Relaxed point defects in Cu2SnSe2S (Cmc21)

Each is one defect in a periodic cell, named by the atoms that it adds and removes. Nearby atoms may have rearranged, and its site needn't be the most stable one. Unless it was free, the lattice is the bulk crystal's, which may come from another functional.

In in place of one Sn atom (Cu32InS16Se32Sn15, charge -1), relaxed in r2SCAN:
96
Lattice="0 -13.6776 0 -11.8782 -6.8388 0 0 -6.8388 -13.0946" pbc="T T T"
Sn -5.939 -19.284 -13.056
Sn -5.948 -12.446 -13.055
Sn -0.007 -9.016 -13.064
Sn -0.004 -15.9 -13.042
S -0.01 -18.286 -12.36
S -5.945 -21.711 -12.335
S -5.95 -14.874 -12.337
S -0.002 -11.446 -12.337
Se -9.789 -21.561 -12.216
Se -8.045 -18.137 -12.239
Se -3.847 -18.137 -12.215
Se -9.789 -14.708 -12.214
Se -2.097 -14.722 -12.216
Se -8.043 -11.301 -12.217
Se -3.839 -11.299 -12.24
Se -2.103 -7.872 -12.213
Cu -9.991 -21.723 -9.809
Sn -5.94 -21.744 -9.779
Sn -11.876 -18.315 -9.783
Cu -7.834 -18.29 -9.843
Cu -4.051 -18.325 -9.806
In 0 -18.348 -9.79
Cu -10 -14.852 -9.806
Sn -5.938 -14.906 -9.78
Cu -1.886 -14.878 -9.81
Cu -7.824 -11.488 -9.807
Cu -4.044 -11.449 -9.844
Cu -1.874 -8.016 -9.805
S -5.96 -19.309 -9.074
S -11.876 -15.883 -9.072
S -0.001 -15.894 -9.061
S -5.916 -12.471 -9.074
Se -8.039 -22.901 -8.957
Se -9.775 -19.463 -8.953
Se -8.04 -16.053 -8.954
Se -3.838 -16.059 -8.957
Se -2.102 -12.621 -8.953
Se -3.838 -9.212 -8.954
Se -2.122 -19.466 -8.941
Se -9.757 -12.625 -8.938
Cu -10.005 -19.307 -6.558
Cu -7.819 -15.882 -6.559
Cu -4.056 -15.888 -6.562
Sn -0.002 -15.878 -6.567
Cu -10 -12.468 -6.557
Cu -1.873 -12.47 -6.558
Cu -7.822 -9.052 -6.562
Cu -4.059 -9.043 -6.558
Cu -1.898 -5.631 -6.559
Sn -5.942 -19.282 -6.526
Sn -5.94 -12.442 -6.526
Sn 0 -9.018 -6.519
S -5.937 -14.874 -5.802
S -0.001 -11.451 -5.795
S -5.942 -8.036 -5.801
S -0.008 -4.628 -5.813
Se -9.789 -21.57 -5.689
Se -8.04 -18.144 -5.672
Se -3.85 -18.141 -5.661
Se -9.779 -14.726 -5.658
Se -2.089 -14.731 -5.684
Se -8.036 -11.306 -5.662
Se -3.84 -11.305 -5.675
Se -2.1 -7.889 -5.657
Cu -7.823 -18.306 -3.267
Cu -10.001 -14.892 -3.254
Sn -5.938 -14.905 -3.251
Cu -1.874 -14.889 -3.284
Cu -7.817 -11.466 -3.257
Cu -4.056 -11.466 -3.271
Cu -1.876 -8.051 -3.253
Cu -10.004 -8.049 -3.291
Cu -4.061 -4.628 -3.255
Sn 0 -4.638 -3.271
Sn 0 -11.489 -3.24
Sn -5.94 -8.066 -3.25
S -5.935 -12.482 -2.512
S -11.877 -9.059 -2.521
S 0.001 -9.069 -2.499
S -5.941 -5.644 -2.51
Se -9.777 -19.477 -2.409
Se -8.034 -16.053 -2.399
Se -3.838 -16.045 -2.402
Se -9.787 -12.629 -2.402
Se -2.103 -12.638 -2.411
Se -8.044 -9.207 -2.405
Se -3.845 -9.212 -2.396
Se -2.092 -5.79 -2.401
Cu -9.998 -19.295 -0.01
Cu -7.829 -15.883 -0.005
Cu -4.06 -15.87 -0.007
Cu -10.012 -12.469 -0.007
Cu -1.905 -12.456 -0.01
Cu -7.845 -9.029 -0.01
Cu -4.065 -9.042 -0.002
Cu -1.868 -5.63 -0.007

As in place of one Se atom (AsCu16S8Se15Sn8, charge -1), loosely relaxed in r2SCAN:
48
Lattice="0 -6.8388 6.5473 0 -6.8388 -6.5473 11.8782 0 0" pbc="T T T"
Sn 5.923 -8.021 -3.26
Cu 9.996 -7.982 -3.271
Cu 1.875 -7.948 -3.275
Cu 4.021 -4.595 -3.261
Cu 7.831 -4.564 -3.281
Sn 0.153 -4.693 -3.195
S 0.006 -9.02 -2.531
S 5.958 -5.597 -2.532
Se 3.844 -9.166 -2.398
Se 8.028 -9.158 -2.422
As 2.226 -5.815 -2.362
Se 9.801 -5.714 -2.439
Cu 1.873 -12.524 -0.009
Sn 5.934 -12.463 0.013
Cu 9.996 -12.531 0.002
Sn 0.008 -9.071 0.025
Cu 4.04 -9.106 0.006
Cu 7.817 -9.101 -0.016
Cu 1.877 -5.676 -0.038
Cu 9.996 -5.674 -0.032
Sn 5.936 -5.64 0.011
Cu 4.054 -2.264 -0.011
Cu 7.818 -2.266 -0.019
Sn 0.001 -2.24 -0.02
S 11.872 -11.477 0.75
S 5.936 -8.066 0.74
S 0.011 -4.66 0.742
S 5.941 -1.217 0.744
Se 3.84 -11.361 0.881
Se 8.04 -11.346 0.866
Se 2.097 -7.924 0.889
Se 9.775 -7.92 0.863
Se 3.852 -4.51 0.881
Se 8.039 -4.512 0.859
Se 2.084 -1.103 0.857
Se 9.788 -1.108 0.867
Cu 1.873 -8.007 3.295
Sn 5.907 -8.005 3.294
Cu 9.98 -7.984 3.264
Cu 4.049 -4.563 3.27
Cu 7.82 -4.568 3.263
Sn 11.852 -4.6 3.283
S 11.847 -9.027 4.013
S 5.937 -5.577 4.023
Se 3.842 -9.188 4.137
Se 8.012 -9.151 4.12
Se 2.084 -5.737 4.13
Se 9.761 -5.747 4.151

As in place of one Se atom (AsCu16S8Se15Sn8, charge +1), relaxed in r2SCAN:
48
Lattice="0 -6.8388 6.5473 0 -6.8388 -6.5473 11.8782 0 0" pbc="T T T"
Cu 1.908 -7.965 -3.282
Sn 5.951 -8.034 -3.264
Cu 9.997 -7.976 -3.267
Cu 4.032 -4.574 -3.271
Cu 7.835 -4.558 -3.283
Sn 0.104 -4.708 -3.209
S 0.016 -9.004 -2.539
S 5.966 -5.609 -2.54
Se 3.833 -9.158 -2.388
Se 8.053 -9.175 -2.41
Se 9.777 -5.727 -2.424
As 2.246 -5.802 -2.35
Cu 1.878 -5.698 -0.055
Cu 1.857 -12.53 0.002
Sn 5.939 -12.464 0.006
Cu 9.996 -12.533 0.001
Sn 0.005 -9.051 0.023
Cu 4.038 -9.116 0.009
Cu 7.821 -9.109 -0.01
Cu 10.002 -5.685 -0.024
Sn 5.943 -5.621 0.017
Cu 4.056 -2.279 -0.003
Cu 7.819 -2.27 -0.012
Sn 11.866 -2.217 -0.012
S 11.866 -11.454 0.732
S 5.94 -8.053 0.732
S 0.01 -4.64 0.728
S 5.938 -1.214 0.73
Se 3.824 -11.353 0.874
Se 8.047 -11.342 0.864
Se 2.114 -7.91 0.896
Se 9.774 -7.919 0.866
Se 3.823 -4.505 0.889
Se 8.056 -4.501 0.862
Se 2.102 -1.085 0.867
Se 9.771 -1.091 0.873
Cu 1.858 -7.975 3.288
Sn 5.922 -8.05 3.284
Cu 9.996 -7.985 3.264
Cu 4.035 -4.562 3.282
Cu 7.81 -4.566 3.265
Sn 11.848 -4.607 3.279
S 11.864 -9.06 4
S 5.922 -5.615 3.999
Se 3.794 -9.186 4.15
Se 8.038 -9.158 4.134
Se 2.088 -5.737 4.144
Se 9.755 -5.756 4.151

As in place of one Se atom (AsCu16S8Se15Sn8, atomic moments summing to 0.8 μB), loosely relaxed in r2SCAN:
48
Lattice="0 -6.8388 6.5473 0 -6.8388 -6.5473 11.8782 0 0" pbc="T T T"
Cu 1.906 -7.952 -3.303
Sn 5.951 -8.015 -3.266
Cu 10 -7.987 -3.274
Cu 4.039 -4.579 -3.274
Cu 7.844 -4.556 -3.301
Sn 0.123 -4.684 -3.21
S 0.023 -8.999 -2.537
S 5.973 -5.594 -2.54
Se 3.851 -9.161 -2.405
Se 8.037 -9.17 -2.428
As 2.238 -5.801 -2.363
Se 9.8 -5.723 -2.443
Cu 1.893 -5.68 -0.055
Cu 1.874 -12.515 -0.007
Sn 5.947 -12.469 0.007
Cu 10.001 -12.525 -0.01
Sn 0.003 -9.063 0.019
Cu 4.048 -9.104 -0.002
Cu 7.826 -9.094 -0.027
Cu 9.992 -5.659 -0.037
Sn 5.95 -5.629 0.007
Cu 4.062 -2.259 -0.012
Cu 7.825 -2.255 -0.026
Sn 11.868 -2.229 -0.013
S 11.874 -11.462 0.737
S 5.947 -8.055 0.734
S 0.014 -4.651 0.728
S 5.949 -1.214 0.737
Se 8.044 -11.335 0.847
Se 2.09 -1.084 0.841
Se 3.846 -11.344 0.868
Se 2.108 -7.911 0.873
Se 9.784 -7.906 0.851
Se 3.854 -4.493 0.881
Se 8.04 -4.492 0.854
Se 9.786 -1.087 0.864
Cu 1.875 -7.986 3.271
Sn 5.929 -8.026 3.28
Cu 9.995 -7.994 3.252
Cu 4.044 -4.569 3.278
Cu 7.824 -4.576 3.26
Sn 11.856 -4.589 3.275
S 11.871 -9.034 4.007
S 5.935 -5.6 4.008
Se 3.827 -9.179 4.138
Se 8.028 -9.155 4.117
Se 9.779 -5.755 4.138
Se 2.082 -5.739 4.132

Ni in place of one Cu atom (Cu15NiS8Se16Sn8, charge +1, atomic moments summing to 1.8 μB), loosely relaxed in r2SCAN:
48
Lattice="0 -6.8388 6.5473 0 -6.8388 -6.5473 11.8782 0 0" pbc="T T T"
Cu 1.896 -7.995 -3.273
Cu 9.977 -8.021 -3.279
Cu 4.021 -4.614 -3.288
Cu 7.836 -4.611 -3.275
Sn 5.943 -8.053 -3.249
Sn 11.856 -4.619 -3.212
S 0.002 -9.028 -2.542
S 5.931 -5.628 -2.546
Se 3.836 -9.183 -2.401
Se 8.037 -9.189 -2.4
Se 2.085 -5.758 -2.392
Se 9.771 -5.782 -2.388
Ni 1.875 -12.509 -0.072
Sn 5.956 -12.503 0
Cu 10.03 -12.485 0.016
Cu 4.025 -9.109 0.01
Cu 7.835 -9.075 0.011
Sn 11.874 -9.031 0.007
Cu 1.873 -5.658 0.005
Cu 9.995 -5.65 0.003
Sn 5.925 -5.65 0.007
Cu 7.841 -2.256 -0.005
Cu 4.044 -2.249 0.007
Sn 11.869 -2.201 0.015
S 5.923 -8.079 0.747
S 0.076 -11.486 0.768
S 0.002 -4.612 0.758
S 5.954 -1.233 0.754
Se 3.794 -11.38 0.858
Se 8.044 -11.332 0.87
Se 2.095 -7.9 0.867
Se 9.781 -7.9 0.876
Se 3.826 -4.495 0.869
Se 8.026 -4.512 0.859
Se 9.778 -1.069 0.869
Se 2.119 -1.031 0.875
Sn 5.946 -8.062 3.297
Cu 1.904 -8.036 3.266
Cu 9.98 -7.991 3.277
Cu 4.088 -4.579 3.262
Cu 7.835 -4.59 3.255
Sn 11.877 -4.608 3.302
S 11.872 -9.021 4.019
S 5.963 -5.636 4.01
Se 3.848 -9.204 4.143
Se 8.044 -9.197 4.138
Se 2.141 -5.777 4.117
Se 9.787 -5.743 4.151

Ni in place of one Cu atom (Cu15NiS8Se16Sn8, charge +3), loosely relaxed in r2SCAN:
48
Lattice="0 -6.8388 6.5473 0 -6.8388 -6.5473 11.8782 0 0" pbc="T T T"
Cu 1.904 -7.972 -3.292
Sn 5.942 -8.037 -3.266
Cu 9.99 -8.002 -3.272
Cu 4.015 -4.58 -3.29
Cu 7.847 -4.581 -3.271
Sn 11.867 -4.63 -3.276
S 0.018 -9.035 -2.554
S 5.93 -5.602 -2.564
Se 3.825 -9.173 -2.4
Se 8.052 -9.175 -2.392
Se 2.098 -5.751 -2.385
Se 9.766 -5.772 -2.387
Ni 1.916 -12.507 -0.038
Cu 10.02 -12.511 0.007
Sn 5.955 -12.448 0.01
Sn 0.006 -9.065 0.004
Cu 4.018 -9.111 0.005
Cu 7.837 -9.081 0.007
Cu 1.89 -5.673 0.012
Cu 9.979 -5.674 0.008
Sn 5.915 -5.618 -0.002
Sn 0.008 -2.195 0.004
Cu 4.025 -2.238 0.007
Cu 7.842 -2.247 -0.003
S 0.099 -11.533 0.698
S 5.923 -8.064 0.725
S 0 -4.625 0.732
S 5.948 -1.205 0.731
Se 3.754 -11.369 0.854
Se 8.082 -11.317 0.882
Se 2.104 -7.906 0.885
Se 9.776 -7.91 0.883
Se 3.809 -4.477 0.876
Se 8.036 -4.494 0.865
Se 9.773 -1.067 0.88
Se 2.139 -0.985 0.867
Cu 1.912 -7.998 3.278
Sn 5.949 -8.046 3.28
Cu 9.992 -7.984 3.279
Sn 0.025 -4.633 3.29
Cu 4.068 -4.565 3.27
Cu 7.845 -4.564 3.262
S 0.009 -9.028 4.006
S 5.96 -5.618 4.003
Se 3.842 -9.187 4.146
Se 8.058 -9.18 4.149
Se 9.778 -5.749 4.149
Se 2.16 -5.773 4.195

Ni in place of one Cu atom (Cu15NiS8Se16Sn8, charge -1, atomic moments summing to 3.2 μB), loosely relaxed in r2SCAN:
48
Lattice="0 -6.8388 6.5473 0 -6.8388 -6.5473 11.8782 0 0" pbc="T T T"
Sn 5.942 -8.083 -3.281
Cu 9.974 -8.042 -3.264
Sn 11.842 -4.653 -3.26
Cu 3.985 -4.631 -3.301
Cu 7.847 -4.632 -3.276
Cu 1.889 -8.012 -3.25
S 5.918 -5.654 -2.678
S 0.002 -9.06 -2.562
Se 3.836 -9.209 -2.387
Se 8.037 -9.22 -2.383
Se 2.081 -5.787 -2.36
Se 9.751 -5.825 -2.346
Ni 1.888 -12.508 -0.073
Cu 10.033 -12.48 0.006
Sn 5.965 -12.443 0.007
Cu 4.023 -9.081 0.011
Cu 7.831 -9.051 0.015
Sn 0 -9.006 0.001
Cu 1.867 -5.616 0.023
Sn 5.928 -5.613 -0.038
Cu 9.994 -5.609 0.022
Cu 4.041 -2.237 0.015
Cu 7.84 -2.246 0.014
Sn 0.007 -2.126 0
S 0.087 -11.478 0.676
S 5.923 -8.071 0.739
S 0 -4.562 0.74
S 5.954 -1.217 0.731
Se 3.75 -11.325 0.867
Se 8.105 -11.279 0.894
Se 2.106 -7.857 0.879
Se 9.772 -7.857 0.884
Se 3.808 -4.455 0.904
Se 8.051 -4.47 0.905
Se 2.169 -0.982 0.925
Se 9.754 -1.026 0.907
Cu 1.9 -8.057 3.263
Sn 5.945 -8.124 3.285
Cu 9.974 -8.021 3.271
Sn 0.012 -4.668 3.293
Cu 4.093 -4.599 3.271
Cu 7.814 -4.619 3.279
S 11.871 -9.053 3.973
S 5.955 -5.69 3.981
Se 2.187 -5.828 4.142
Se 3.829 -9.244 4.169
Se 8.063 -9.238 4.17
Se 9.762 -5.788 4.164

Ni in place of one Cu atom (Cu15NiS8Se16Sn8, atomic moments summing to 1 μB), loosely relaxed in r2SCAN:
48
Lattice="0 -6.8388 6.5473 0 -6.8388 -6.5473 11.8782 0 0" pbc="T T T"
Cu 1.882 -7.988 -3.286
Cu 9.992 -8.023 -3.27
Cu 4.026 -4.602 -3.284
Cu 7.829 -4.614 -3.283
Sn 11.866 -4.616 -3.267
Sn 5.937 -8.042 -3.25
S 0.011 -9.044 -2.527
S 5.93 -5.619 -2.531
Se 3.835 -9.179 -2.408
Se 8.035 -9.182 -2.404
Se 9.782 -5.77 -2.396
Se 2.078 -5.75 -2.398
Ni 1.891 -12.491 -0.051
Sn 5.97 -12.476 0.032
Cu 10.018 -12.505 0.003
Cu 4.014 -9.127 0.007
Cu 7.824 -9.063 0.008
Sn 11.865 -9.074 0.016
Cu 1.88 -5.662 0.002
Sn 5.92 -5.655 0.018
Cu 9.994 -5.642 0.002
Sn 0.013 -2.193 0.018
Cu 4.049 -2.243 0.013
Cu 7.838 -2.246 -0.01
S 0.069 -11.528 0.709
S 0.008 -4.606 0.73
S 5.907 -8.091 0.757
S 5.958 -1.223 0.758
Se 3.803 -11.407 0.87
Se 8.071 -11.322 0.865
Se 2.079 -7.915 0.864
Se 9.782 -7.897 0.875
Se 3.833 -4.496 0.874
Se 8.021 -4.506 0.861
Se 9.785 -1.082 0.876
Se 2.134 -1.008 0.864
Sn 5.937 -8.052 3.307
Cu 1.898 -8.019 3.269
Cu 9.987 -8.001 3.274
Sn 0.009 -4.628 3.287
Cu 4.074 -4.59 3.272
Cu 7.827 -4.591 3.26
S -0.001 -9.026 4.025
S 5.955 -5.633 4.032
Se 8.04 -9.194 4.136
Se 9.781 -5.75 4.142
Se 3.845 -9.193 4.152
Se 2.123 -5.768 4.157

One Se vacancy (Cu16S8Se15Sn8), relaxed in r2SCAN:
47
Lattice="0 -6.8368 6.5466 0 0 -13.0932 11.8823 0 0" pbc="T T T"
Cu 1.848 -1.659 -9.989
Sn 5.952 -1.212 -9.832
Cu 9.966 -1.104 -9.811
Se 8.037 -2.346 -8.952
S 11.805 -2.208 -9.047
Se 3.839 -2.31 -8.923
Cu 1.785 -5.61 -6.56
Cu 7.836 -2.219 -6.551
Sn 5.937 -5.604 -6.545
Cu 9.993 -5.649 -6.545
Sn 11.837 -2.267 -6.475
Cu 4.071 -2.242 -6.526
S 5.941 -1.21 -5.792
S 11.836 -4.618 -5.711
Se 3.804 -4.499 -5.693
Se 8.041 -4.474 -5.691
Se 2.087 -1.096 -5.708
Se 9.771 -1.047 -5.666
Cu 4.499 -4.328 -3.456
Cu 7.874 -4.59 -3.3
Cu 1.807 -1.18 -3.302
Cu 10.002 -1.221 -3.27
Sn 5.938 -1.193 -3.24
Sn 0.424 -4.89 -3.063
Se 9.872 -5.678 -2.47
S 5.994 -5.635 -2.514
S 11.867 -2.294 -2.536
Se 3.792 -2.319 -2.426
Se 8.038 -2.347 -2.406
Cu 9.943 -5.672 -0.087
Sn 5.933 -5.623 0.035
Cu 4.032 -2.16 -0.038
Cu 7.831 -2.228 -0.014
Sn 11.843 -2.183 -0.048
Cu 1.846 -5.631 0.529
S 5.938 -1.2 0.714
S 11.783 -4.607 0.752
Se 3.83 -4.421 0.838
Se 8.031 -4.479 0.865
Se 9.765 -1.058 0.873
Se 2.066 -1.043 0.855
Cu 4 -4.572 3.265
Cu 7.822 -4.598 3.265
Sn 11.836 -4.634 3.315
S 5.905 -5.592 3.997
Se 2.075 -5.769 4.149
Se 9.75 -5.795 4.151
